Relaxed structures from a DFT study of an adatom of Ni on free-standing monolayer InSe

They can include metastable forms and reference structures, such as a clean host or a free molecule. Learned potentials proposed many of the starting structures, and made any amorphous part.

A slab (In72NiSe72, charge +2, net moment 2 μB), relaxed in r2SCAN+rVV10:
145
Lattice="24.0428 0 0 -12.0214 20.8217 0 0 0 21" pbc="T T F"
Se -0.001 2.313 7.748
Se 20.046 2.309 7.747
Se 10.019 19.675 7.747
Se 4.021 2.307 7.771
Se 8.017 2.312 7.787
Se 12.027 2.312 7.788
Se 16.02 2.305 7.773
Se -2.001 5.806 7.759
Se 2.005 5.799 7.771
Se 6.006 5.781 7.806
Se 10.024 5.776 7.84
Se 14.039 5.779 7.808
Se 18.037 5.795 7.778
Se -4.011 9.253 7.793
Se 0.005 9.255 7.789
Se 4.007 9.257 7.786
Se 8.011 9.263 7.839
Se 12.033 9.261 7.839
Se 16.033 9.252 7.795
Se -6.021 12.718 7.803
Se -2.005 12.717 7.837
Se 2.014 12.719 7.8
Se 6.013 12.73 7.787
Se 10.021 12.738 7.808
Se 14.026 12.728 7.795
Se -8.017 16.192 7.793
Se -4.014 16.197 7.836
Se 0.005 16.197 7.838
Se 4.01 16.191 7.79
Se 8.003 16.191 7.773
Se 12.034 16.192 7.778
Se -9.997 19.655 7.759
Se -6.007 19.668 7.788
Se -2.003 19.677 7.799
Se 2.003 19.669 7.79
Se 5.996 19.656 7.762
In -1.999 3.49 8.99
In 2.01 3.473 8.994
In 18.036 3.466 8.994
In 10.017 17.356 8.993
In -12.002 20.815 8.99
In 8.001 20.814 8.999
In 4.012 -0.001 9.057
In 8.011 0.005 9.072
In 12.027 0.006 9.072
In 16.028 -0.002 9.059
In 10.022 3.441 9.076
In 6.017 3.461 9.066
In 14.026 3.461 9.071
In -4.003 6.942 9.062
In 0.002 6.944 9.057
In 8.005 6.936 9.073
In 12.041 6.935 9.077
In 16.04 6.946 9.075
In 4.003 6.951 9.066
In -2.002 10.384 9.073
In 2.007 10.404 9.072
In 5.988 10.429 9.076
In 10.023 10.431 9.077
In 14.052 10.426 9.083
In 18.032 10.404 9.077
In -4.025 13.871 9.075
In 0.018 13.869 9.072
In 4.016 13.882 9.072
In 8.007 13.886 9.071
In 12.031 13.887 9.075
In 16.023 13.884 9.077
In -10.014 17.354 9.062
In -6.033 17.365 9.073
In -2.005 17.373 9.072
In 2.027 17.365 9.071
In 6.009 17.352 9.059
In 4.012 0.004 11.844
In 16.023 -0.002 11.846
In 2.052 3.497 11.777
In 17.992 3.48 11.778
In -2.026 3.556 11.774
In 0.005 6.942 11.844
In 6.007 17.348 11.846
In 10.006 17.312 11.778
In -10.017 17.354 11.85
In -11.96 20.759 11.774
In 7.942 20.779 11.78
In 8.008 0.005 11.858
In 12.025 0.005 11.858
In 10.022 3.441 11.864
In 6.016 3.462 11.854
In 14.028 3.46 11.859
In -4.005 6.94 11.85
In 4.003 6.949 11.854
In 8.005 6.936 11.866
In 12.043 6.935 11.869
In 16.044 6.939 11.864
In -2.003 10.38 11.86
In 2.006 10.402 11.858
In 5.988 10.429 11.864
In 10.023 10.432 11.869
In 14.052 10.426 11.871
In 18.032 10.403 11.863
In -4.027 13.87 11.866
In 0.017 13.867 11.864
In 4.015 13.882 11.858
In 8.007 13.888 11.859
In 12.028 13.895 11.863
In 16.022 13.885 11.863
In -6.037 17.367 11.86
In -2.007 17.373 11.864
In 2.027 17.365 11.858
Ni 22.145 1.217 13.072
Se 3.986 2.318 13.117
Se 8.008 2.311 13.145
Se 12.033 2.31 13.147
Se 16.056 2.312 13.123
Se 18.054 5.744 13.121
Se -1.997 5.781 13.14
Se 1.998 5.763 13.117
Se 6 5.778 13.122
Se 10.022 5.775 13.103
Se 14.043 5.774 13.132
Se -4.01 9.239 13.139
Se 0.006 9.24 13.136
Se 4.003 9.249 13.146
Se 8.009 9.262 13.104
Se 12.032 9.26 13.111
Se -6.023 12.717 13.139
Se -2.004 12.712 13.101
Se 2.016 12.716 13.134
Se 6.014 12.736 13.148
Se 10.018 12.745 13.132
Se -8.029 16.2 13.139
Se -4.018 16.2 13.101
Se 0.007 16.198 13.096
Se 4.017 16.195 13.135
Se 8.027 16.219 13.122
Se 11.998 16.233 13.121
Se -10.017 19.673 13.138
Se -6.02 19.676 13.137
Se -2.005 19.679 13.134
Se 2.009 19.673 13.135
Se 6.004 19.661 13.137
Se 20.02 2.292 13.19
Se 16.039 9.244 13.151
Se 14.021 12.738 13.15
Se 9.992 19.662 13.191
Se 0.068 2.353 13.253

A slab (In72NiSe72, charge +2, net moment 2 μB), relaxed in r2SCAN+rVV10:
145
Lattice="24.0428 0 0 -12.0214 20.8217 0 0 0 21" pbc="T T F"
Se 0.019 2.325 7.39
Se 20.018 2.325 7.388
Se -2.003 5.851 7.428
Se -9.959 19.632 7.428
Se 5.954 19.632 7.43
Se 10.018 19.644 7.389
Se 4.036 2.312 7.511
Se 8.021 2.316 7.534
Se 12.016 2.316 7.534
Se 16.001 2.312 7.512
Se 2.017 5.81 7.511
Se 6.02 5.789 7.536
Se 10.019 5.786 7.545
Se 14.017 5.79 7.537
Se 18.021 5.81 7.513
Se -4.011 9.278 7.51
Se 0.005 9.278 7.51
Se 4.013 9.259 7.534
Se 8.017 9.254 7.546
Se 12.021 9.254 7.546
Se 16.025 9.259 7.536
Se -6.009 12.725 7.526
Se -2.003 12.732 7.521
Se 2.004 12.725 7.525
Se 6.011 12.719 7.535
Se 10.019 12.715 7.537
Se 14.027 12.719 7.536
Se -7.996 16.179 7.511
Se -4 16.191 7.521
Se -0.005 16.192 7.521
Se 3.99 16.18 7.511
Se 7.999 16.171 7.512
Se 12.038 16.172 7.512
Se -5.988 19.658 7.51
Se -2.003 19.664 7.525
Se 1.982 19.658 7.51
In -2.004 3.509 8.582
In -11.987 20.802 8.582
In 7.982 20.803 8.583
In 2.004 3.471 8.684
In 18.033 3.47 8.684
In 10.018 17.352 8.684
In 8.026 0 8.804
In 12.012 0 8.805
In 6.036 3.483 8.808
In 10.019 3.476 8.819
In 14.002 3.483 8.809
In 8.023 6.946 8.824
In 12.015 6.946 8.825
In -4.004 6.971 8.762
In -0.001 6.971 8.761
In 4.03 6.956 8.808
In 16.007 6.956 8.81
In -6.014 10.421 8.806
In -2.003 10.427 8.794
In 2.009 10.421 8.805
In 6.016 10.409 8.819
In 10.019 10.402 8.825
In 14.022 10.409 8.821
In -8.007 13.873 8.806
In -4.004 13.883 8.803
In -0.001 13.883 8.803
In 4.002 13.873 8.805
In 8.013 13.855 8.809
In 12.024 13.855 8.81
In -9.99 17.339 8.762
In -5.996 17.344 8.794
In -2.003 17.35 8.803
In 1.991 17.344 8.794
In 5.985 17.338 8.762
In -7.989 20.806 8.761
In 3.983 20.806 8.762
In -2.004 3.596 11.353
In -11.912 20.759 11.353
In 7.907 20.761 11.354
In 2.167 3.565 11.482
In 17.872 3.564 11.482
In -4.01 6.97 11.549
In 0.004 6.97 11.548
In 10.019 17.165 11.482
In -9.993 17.335 11.549
In 5.988 17.334 11.549
In -7.987 20.811 11.548
In 3.981 20.811 11.549
In 6.044 3.483 11.597
In 10.019 3.475 11.607
In 13.993 3.484 11.598
In 8.023 6.945 11.612
In 12.015 6.945 11.613
In 4.035 6.963 11.597
In 16.002 6.963 11.599
In -6.011 10.42 11.592
In -2.003 10.422 11.581
In 2.006 10.419 11.591
In 6.015 10.409 11.608
In 10.019 10.403 11.613
In 14.022 10.409 11.609
In 8.01 13.847 11.599
In 12.028 13.847 11.599
In -8.007 13.876 11.592
In -4.004 13.883 11.59
In -0.001 13.883 11.59
In 4.001 13.876 11.592
In -6.001 17.347 11.581
In -2.003 17.35 11.589
In 1.995 17.347 11.581
In -3.999 20.819 11.59
In -0.007 20.819 11.591
Se -0.098 2.257 12.726
Se 20.135 2.257 12.73
Se 10.019 19.778 12.727
Se 3.99 2.303 12.847
Se 16.048 2.304 12.847
Se -2.003 5.76 12.807
Se 1.986 5.774 12.847
Se 18.052 5.773 12.847
Se 8.015 16.216 12.848
Se 12.023 16.217 12.847
Se -10.038 19.678 12.807
Se 6.033 19.678 12.807
Se 8.013 2.306 12.883
Se 12.024 2.306 12.883
Se 6.008 5.782 12.887
Se 10.018 5.781 12.892
Se 14.029 5.782 12.888
Se -4.002 9.245 12.859
Se -0.003 9.245 12.858
Se 4 9.256 12.883
Se 8.013 9.256 12.892
Se 12.025 9.256 12.893
Se 16.037 9.256 12.884
Se -6.007 12.726 12.874
Se -2.003 12.722 12.868
Se 2.002 12.726 12.873
Se 6.006 12.73 12.883
Se 10.019 12.728 12.888
Se 14.032 12.731 12.884
Se -8.019 16.203 12.859
Se -4.009 16.197 12.868
Se 0.003 16.197 12.868
Se 4.014 16.203 12.859
Se -6.02 19.667 12.858
Se -2.003 19.663 12.873
Se 2.014 19.667 12.859
Ni 22.04 1.156 13.612

A slab (In72NiSe72, charge +2, net moment 2 μB), relaxed in r2SCAN+rVV10:
145
Lattice="24.0428 0 0 -12.0214 20.8217 0 0 0 21" pbc="T T F"
Se 0.003 2.446 7.334
Se -9.901 19.601 7.336
Se 9.909 19.602 7.34
Se 4.039 2.332 7.506
Se 20.008 2.331 7.506
Se -2.012 5.82 7.541
Se 2.016 5.821 7.541
Se -7.987 16.169 7.541
Se 7.991 16.17 7.542
Se 12.022 16.161 7.506
Se -5.972 19.658 7.54
Se 5.977 19.657 7.541
Se 8.033 2.315 7.555
Se 12.023 2.311 7.571
Se 16.014 2.314 7.555
Se 6.021 5.8 7.555
Se 10.023 5.787 7.57
Se 14.024 5.787 7.569
Se 18.026 5.799 7.554
Se -4.007 9.264 7.571
Se 0.002 9.273 7.556
Se 4.01 9.264 7.571
Se 8.013 9.257 7.571
Se 12.023 9.252 7.569
Se 16.034 9.257 7.571
Se -6.002 12.72 7.571
Se -2 12.727 7.571
Se 2.003 12.727 7.572
Se 6.006 12.721 7.571
Se 10.011 12.712 7.556
Se 14.035 12.711 7.555
Se -3.99 16.187 7.556
Se 0.002 16.193 7.572
Se 3.993 16.187 7.557
Se -1.993 19.663 7.571
Se 1.998 19.663 7.571
In 0.005 0.003 8.197
In 4.029 0.003 8.72
In 20.019 0.003 8.72
In -2.012 3.486 8.719
In 2.017 3.487 8.72
In -10.009 17.335 8.719
In 10.012 17.335 8.721
In 8.042 0.01 8.839
In 16.005 0.01 8.839
In 6.049 3.493 8.815
In 10.031 3.479 8.846
In 14.015 3.479 8.846
In 17.998 3.492 8.814
In 8.028 6.948 8.846
In 16.018 6.948 8.846
In 0.002 6.97 8.817
In 4.03 6.96 8.84
In 20.017 6.959 8.839
In -2.002 10.42 8.848
In 2.005 10.419 8.848
In 10.02 10.398 8.846
In 14.026 10.398 8.846
In 12.023 13.841 8.815
In -3.999 13.879 8.848
In 4.002 13.879 8.849
In 8.011 13.856 8.84
In 16.036 13.856 8.839
In -5.985 17.339 8.816
In -1.996 17.349 8.848
In 1.999 17.349 8.849
In 5.988 17.338 8.818
In 12.024 0.004 8.855
In 12.023 6.942 8.851
In -6.011 10.411 8.855
In 6.015 10.411 8.855
In 0.002 13.882 8.852
In 0.006 0.004 10.952
In 4.089 0.087 11.517
In 19.957 0.086 11.518
In 2.119 3.497 11.518
In 21.927 3.496 11.516
In 10.053 17.24 11.519
In 13.991 17.241 11.517
In 8.031 0.011 11.627
In 12.023 0.003 11.643
In 16.016 0.011 11.627
In 6.078 3.509 11.604
In 10.035 3.478 11.635
In 14.012 3.478 11.634
In 17.969 3.509 11.603
In 4.025 6.95 11.627
In 12.023 6.942 11.638
In 20.021 6.949 11.627
In 0.002 6.95 11.598
In 8.029 6.951 11.635
In 16.017 6.951 11.634
In -6.01 10.411 11.643
In -1.999 10.414 11.635
In 2.002 10.414 11.635
In 6.014 10.412 11.643
In 10.018 10.396 11.635
In 14.028 10.396 11.634
In 12.024 13.808 11.604
In -4.003 13.884 11.635
In 0.002 13.882 11.638
In 4.005 13.883 11.636
In 8.017 13.865 11.628
In 16.029 13.864 11.627
In -6.002 17.349 11.598
In -2.002 17.349 11.635
In 2.004 17.349 11.636
In 6.004 17.348 11.599
Se 0.002 2.154 12.67
Se -10.154 19.746 12.668
Se 10.162 19.748 12.662
Se 4.03 2.327 12.863
Se 8.02 2.316 12.911
Se 12.023 2.313 12.921
Se 16.027 2.317 12.91
Se 20.016 2.327 12.862
Se -1.987 5.734 12.864
Se 1.991 5.735 12.865
Se 6.016 5.787 12.911
Se 10.019 5.785 12.916
Se 14.027 5.785 12.916
Se 18.03 5.787 12.911
Se -3.998 9.246 12.915
Se 0.001 9.233 12.908
Se 4.002 9.247 12.915
Se 8.015 9.256 12.921
Se 12.023 9.256 12.916
Se 16.032 9.256 12.92
Se -6.013 12.736 12.915
Se -2.004 12.725 12.915
Se 2.007 12.724 12.915
Se 6.017 12.736 12.915
Se 10.019 12.721 12.911
Se 14.027 12.722 12.911
Se -8.049 16.234 12.864
Se -4.025 16.207 12.907
Se 0.001 16.198 12.915
Se 4.027 16.206 12.908
Se 8.051 16.234 12.867
Se 12.023 16.171 12.864
Se -6.06 19.679 12.865
Se -2.013 19.665 12.915
Se 2.017 19.665 12.915
Se 6.063 19.678 12.866
Ni 0.004 0.001 13.666

A slab (In72NiSe72, charge +2, net moment 2 μB), relaxed in r2SCAN+rVV10:
145
Lattice="24.0428 0 0 -12.0214 20.8217 0 0 0 21" pbc="T T F"
Se -0.001 2.313 7.749
Se 20.045 2.309 7.747
Se 10.018 19.676 7.747
Se 4.021 2.308 7.774
Se 8.015 2.312 7.79
Se 12.026 2.313 7.79
Se 16.018 2.306 7.776
Se -2.002 5.807 7.761
Se 2.005 5.8 7.774
Se 6.005 5.782 7.808
Se 10.022 5.777 7.843
Se 14.037 5.78 7.812
Se 18.036 5.796 7.78
Se -4.012 9.254 7.794
Se 0.004 9.255 7.792
Se 4.007 9.257 7.788
Se 8.009 9.262 7.84
Se 12.032 9.261 7.845
Se 16.033 9.253 7.799
Se -6.022 12.719 7.803
Se -2.007 12.718 7.838
Se 2.013 12.719 7.804
Se 6.012 12.729 7.789
Se 10.02 12.738 7.811
Se 14.026 12.73 7.799
Se -8.018 16.192 7.794
Se -4.015 16.197 7.837
Se 0.003 16.198 7.843
Se 4.009 16.192 7.793
Se 8.002 16.19 7.775
Se 12.034 16.193 7.78
Se -9.998 19.656 7.761
Se -6.008 19.669 7.791
Se -2.004 19.677 7.803
Se 2.001 19.669 7.792
Se 5.995 19.657 7.765
In -2.001 3.489 8.991
In 2.009 3.474 8.995
In 18.035 3.467 8.994
In 10.016 17.357 8.994
In -12.003 20.815 8.991
In 8.002 20.815 9
In 4.011 0 9.059
In 8.009 0.006 9.075
In 12.025 0.007 9.075
In 16.027 -0.002 9.061
In 10.02 3.441 9.079
In 6.016 3.462 9.07
In 14.024 3.461 9.074
In -4.003 6.943 9.064
In 0.001 6.944 9.059
In 8.003 6.936 9.077
In 12.039 6.934 9.08
In 16.039 6.946 9.078
In 4.002 6.951 9.069
In -6.011 10.407 9.08
In -2.004 10.385 9.075
In 2.007 10.403 9.075
In 5.986 10.429 9.079
In 10.019 10.431 9.08
In 14.052 10.428 9.086
In -8.019 13.885 9.08
In -4.028 13.871 9.077
In 0.015 13.868 9.075
In 4.016 13.882 9.074
In 8.005 13.886 9.073
In 12.03 13.888 9.078
In -10.014 17.354 9.064
In -6.034 17.365 9.076
In -2.009 17.373 9.075
In 2.026 17.365 9.073
In 6.008 17.352 9.061
In 4.011 0.004 11.847
In 16.022 -0.001 11.849
In 2.052 3.499 11.778
In 17.991 3.48 11.779
In -2.028 3.554 11.775
In 0.005 6.942 11.846
In 6.006 17.348 11.848
In 10.005 17.312 11.778
In -11.96 20.76 11.775
In 7.941 20.78 11.782
In 8.006 0.006 11.861
In 12.024 0.006 11.861
In 10.021 3.441 11.867
In 6.015 3.463 11.858
In 14.027 3.459 11.862
In -4.006 6.941 11.852
In 4.002 6.95 11.857
In 8.003 6.936 11.869
In 12.041 6.934 11.872
In 16.044 6.939 11.867
In -2.004 10.381 11.862
In 2.006 10.401 11.861
In 5.987 10.428 11.866
In 10.02 10.432 11.872
In 14.052 10.428 11.873
In 18.033 10.405 11.865
In -4.029 13.87 11.869
In 0.015 13.867 11.867
In 4.015 13.881 11.86
In 8.005 13.888 11.861
In 12.027 13.896 11.866
In 16.023 13.886 11.865
In -10.017 17.354 11.852
In -6.038 17.367 11.863
In -2.01 17.373 11.867
In 2.026 17.366 11.861
Ni 22.142 1.217 13.078
Se 3.985 2.319 13.12
Se 8.007 2.312 13.148
Se 16.056 2.313 13.124
Se 18.054 5.743 13.123
Se -1.997 5.78 13.14
Se 1.997 5.763 13.119
Se 6 5.778 13.127
Se 10.02 5.775 13.107
Se 14.042 5.774 13.134
Se -4.01 9.239 13.143
Se 0.004 9.24 13.138
Se 4.002 9.25 13.15
Se 8.007 9.262 13.108
Se 12.03 9.261 13.111
Se -6.023 12.718 13.144
Se -2.006 12.713 13.104
Se 2.014 12.716 13.134
Se 10.017 12.745 13.134
Se -8.029 16.201 13.143
Se -4.02 16.2 13.106
Se 0.005 16.199 13.097
Se 4.016 16.195 13.137
Se 8.027 16.22 13.124
Se 11.996 16.234 13.123
Se -10.018 19.673 13.14
Se -6.021 19.676 13.139
Se -2.006 19.679 13.137
Se 2.008 19.674 13.138
Se 6.004 19.661 13.138
Se 12.032 2.31 13.151
Se 20.019 2.293 13.191
Se 16.039 9.244 13.152
Se 6.013 12.735 13.151
Se 14.021 12.74 13.152
Se 9.992 19.662 13.19
Se 0.067 2.353 13.253

A slab (In72NiSe72), relaxed in r2SCAN+rVV10:
145
Lattice="24.0428 0 0 -12.0214 20.8217 0 0 0 21" pbc="T T F"
Se -1.99 5.796 7.747
Se -9.985 19.644 7.745
Se 6.005 19.644 7.748
Se 0 2.296 7.763
Se 4.021 2.3 7.782
Se 8.027 2.304 7.78
Se 12.036 2.304 7.781
Se 16.042 2.3 7.784
Se 20.061 2.297 7.761
Se 2.014 5.777 7.781
Se 6.024 5.774 7.777
Se 10.031 5.774 7.78
Se 14.039 5.773 7.778
Se 18.048 5.776 7.784
Se -3.995 9.247 7.78
Se 0.014 9.247 7.78
Se 4.02 9.244 7.78
Se 8.027 9.245 7.78
Se 12.035 9.244 7.78
Se 16.042 9.243 7.781
Se -5.998 12.714 7.781
Se -1.99 12.716 7.78
Se 2.017 12.715 7.781
Se 6.024 12.715 7.78
Se 10.031 12.715 7.778
Se 14.038 12.715 7.78
Se -7.999 16.182 7.781
Se -3.993 16.184 7.78
Se 0.012 16.184 7.781
Se 4.018 16.183 7.782
Se 8.024 16.186 7.782
Se 12.039 16.186 7.783
Se -5.994 19.655 7.781
Se -1.99 19.655 7.781
Se 2.014 19.655 7.781
Se 10.031 19.67 7.763
In -1.991 3.487 9.03
In 2.001 3.452 9.028
In 18.062 3.451 9.032
In 10.031 17.36 9.03
In -11.984 20.798 9.031
In 8.004 20.799 9.031
In 6.025 3.462 9.056
In 10.031 3.46 9.056
In 14.038 3.462 9.058
In -3.986 6.933 9.054
In 0.005 6.933 9.054
In 4.022 6.93 9.056
In 8.027 6.93 9.054
In 12.035 6.93 9.054
In 16.04 6.93 9.057
In -5.998 10.402 9.057
In -1.99 10.403 9.055
In 2.018 10.402 9.056
In 6.024 10.401 9.055
In 10.031 10.402 9.054
In 14.038 10.401 9.056
In -8.001 13.87 9.057
In -3.994 13.871 9.056
In 0.014 13.871 9.056
In 4.02 13.87 9.057
In 8.029 13.87 9.057
In 12.034 13.87 9.057
In -9.999 17.349 9.054
In -5.996 17.341 9.055
In -1.99 17.342 9.056
In 2.015 17.341 9.056
In 6.018 17.348 9.055
In -8.004 20.803 9.053
In -3.992 20.813 9.057
In 0.012 20.812 9.057
In 4.022 20.804 9.055
In 1.987 3.442 11.812
In 18.078 3.441 11.816
In -1.991 3.487 11.814
In 6.02 3.462 11.84
In 10.031 3.46 11.841
In 14.043 3.462 11.842
In -3.988 6.925 11.842
In 0.007 6.924 11.841
In 4.019 6.926 11.84
In 8.027 6.93 11.839
In 12.036 6.93 11.84
In 16.043 6.926 11.842
In -5.998 10.4 11.841
In -1.99 10.4 11.84
In 2.017 10.4 11.841
In 6.023 10.402 11.841
In 10.031 10.402 11.839
In 14.039 10.401 11.841
In -8.002 13.871 11.841
In -3.994 13.871 11.841
In 0.014 13.871 11.841
In 4.022 13.872 11.841
In 8.031 13.875 11.841
In 12.032 13.874 11.841
In -5.998 17.342 11.84
In -1.99 17.342 11.841
In 2.018 17.342 11.841
In -10.007 17.351 11.841
In 6.027 17.35 11.843
In 10.032 17.377 11.813
In -11.983 20.798 11.815
In -8.01 20.809 11.841
In -3.994 20.813 11.841
In 0.014 20.812 11.842
In 4.028 20.809 11.843
In 8.005 20.799 11.814
Ni 22.06 1.142 12.883
Se 4.005 2.308 13.1
Se 8.025 2.305 13.115
Se 12.038 2.305 13.116
Se 16.059 2.309 13.102
Se -1.991 5.768 13.127
Se 2.014 5.757 13.1
Se 6.024 5.774 13.116
Se 10.031 5.775 13.114
Se 14.038 5.774 13.118
Se 18.05 5.757 13.101
Se -3.994 9.241 13.114
Se 0.013 9.241 13.113
Se 4.02 9.241 13.115
Se 8.028 9.244 13.114
Se 12.034 9.244 13.114
Se 16.043 9.241 13.116
Se -5.998 12.714 13.116
Se -1.99 12.714 13.116
Se 2.018 12.714 13.116
Se 6.026 12.717 13.115
Se 10.031 12.714 13.117
Se 14.036 12.716 13.116
Se -8.004 16.187 13.113
Se -3.994 16.185 13.116
Se 0.014 16.185 13.116
Se 4.023 16.187 13.114
Se 8.041 16.196 13.101
Se 12.023 16.196 13.1
Se -10.009 19.658 13.129
Se -6.001 19.657 13.113
Se -1.991 19.656 13.116
Se 2.019 19.657 13.115
Se 6.029 19.659 13.128
Se 0.044 2.326 13.254
Se 20.022 2.32 13.255
Se 10.028 19.617 13.255

A slab (In72NiSe72, net moment 2 μB), relaxed in r2SCAN+rVV10:
145
Lattice="24.0428 0 0 -12.0214 20.8217 0 0 0 21" pbc="T T F"
Se 0.001 2.498 7.611
Se -9.915 19.608 7.598
Se 9.906 19.602 7.588
Se 3.997 2.328 7.818
Se 8.017 2.315 7.809
Se 12.029 2.312 7.824
Se 16.041 2.314 7.82
Se 2.009 5.803 7.835
Se 6.016 5.788 7.798
Se 10.025 5.781 7.812
Se 14.032 5.779 7.82
Se 18.038 5.779 7.818
Se 12.027 9.248 7.813
Se 16.036 9.247 7.822
Se -4.008 9.26 7.82
Se -0.004 9.267 7.809
Se 4.004 9.266 7.802
Se 8.014 9.252 7.807
Se -6.014 12.725 7.825
Se -2.009 12.73 7.82
Se 1.996 12.73 7.815
Se 6.004 12.723 7.806
Se 10.016 12.717 7.802
Se 14.031 12.716 7.81
Se -8.005 16.182 7.799
Se -4.006 16.198 7.811
Se -0.007 16.201 7.819
Se 3.992 16.195 7.806
Se 7.986 16.171 7.778
Se 12.025 16.19 7.84
Se -6.01 19.672 7.829
Se -2.006 19.67 7.822
Se 2.002 19.669 7.821
Se 6.007 19.668 7.837
Se 20.066 2.317 7.854
Se -2.007 5.787 7.856
In -0.006 0.071 8.558
In 9.995 17.376 9.033
In 8.014 0.009 9.098
In 12.02 -0.001 9.101
In 16.022 0.004 9.102
In -1.961 3.466 9.127
In 1.983 3.475 9.087
In 6.017 3.48 9.08
In 10.02 3.47 9.091
In 14.035 3.467 9.098
In 18.04 3.47 9.102
In 8.018 6.938 9.082
In 12.027 6.936 9.091
In 16.036 6.933 9.097
In 0.001 6.966 9.103
In 4.025 6.959 9.083
In 20.026 6.952 9.105
In -6.009 10.413 9.099
In -2.005 10.417 9.096
In 2.002 10.415 9.088
In 6.009 10.411 9.082
In 10.019 10.405 9.082
In 14.03 10.404 9.09
In -8.018 13.885 9.094
In -4.011 13.889 9.095
In -0.005 13.887 9.093
In 4.003 13.884 9.085
In 8.011 13.876 9.076
In 12.021 13.857 9.084
In -6.015 17.345 9.082
In 6.005 17.335 9.077
In -10.008 17.392 9.061
In -2.01 17.356 9.095
In 1.998 17.354 9.093
In -8.055 20.814 9.052
In 8.058 20.793 9.065
In 11.976 19.723 11.057
In 10.006 17.295 11.844
In 3.91 0.025 11.852
In 7.987 0.009 11.88
In 16.036 0.002 11.883
In -1.895 3.411 11.929
In 1.965 3.452 11.885
In 6.018 3.483 11.862
In 10.02 3.467 11.877
In 14.038 3.463 11.884
In 18.053 3.465 11.884
In -4.007 6.943 11.885
In 8.018 6.936 11.867
In 12.028 6.932 11.875
In 16.041 6.928 11.883
In 0.004 6.96 11.883
In 4.023 6.958 11.862
In -6.009 10.415 11.884
In -2.005 10.419 11.882
In 2.002 10.416 11.875
In 6.009 10.41 11.866
In 10.016 10.396 11.867
In 14.034 10.396 11.876
In 12.021 13.824 11.864
In -4.016 13.895 11.88
In -0.007 13.89 11.878
In 4.004 13.886 11.87
In 8.008 13.865 11.862
In 16.016 13.891 11.88
In 6.009 17.338 11.86
In -6.029 17.357 11.865
In -2.017 17.358 11.88
In 1.998 17.355 11.878
In 13.993 17.359 11.877
In -0.007 20.819 11.886
In 8.092 20.803 11.868
Se 4.006 2.327 13.122
Se 20.072 2.293 13.13
Se -2 5.782 13.131
Se 2.025 5.801 13.118
Se 6.015 5.788 13.146
Se 10.02 5.782 13.148
Se 8.011 9.249 13.142
Se 12.022 9.247 13.147
Se 4.009 9.265 13.149
Se 2.001 12.733 13.147
Se 6.006 12.721 13.143
Se 10.007 12.706 13.146
Se 12.009 16.145 13.121
Se 4.004 16.198 13.149
Se -6.081 19.685 13.109
Se 6.047 19.663 13.114
Ni 23.89 0.206 13.191
Se 8.009 2.321 13.153
Se 12.025 2.314 13.155
Se 16.047 2.311 13.162
Se 14.03 5.779 13.155
Se 18.042 5.774 13.166
Se 16.035 9.244 13.156
Se -4.006 9.26 13.16
Se 0 9.272 13.162
Se -6.02 12.736 13.153
Se -2.012 12.736 13.153
Se 14.029 12.707 13.157
Se -8.032 16.213 13.157
Se -4.027 16.21 13.154
Se -0.009 16.204 13.153
Se 7.997 16.171 13.15
Se -10.128 19.739 13.192
Se -2.026 19.672 13.155
Se 2.007 19.666 13.157
Se 10.008 19.589 13.27
Se 0.07 2.489 13.412
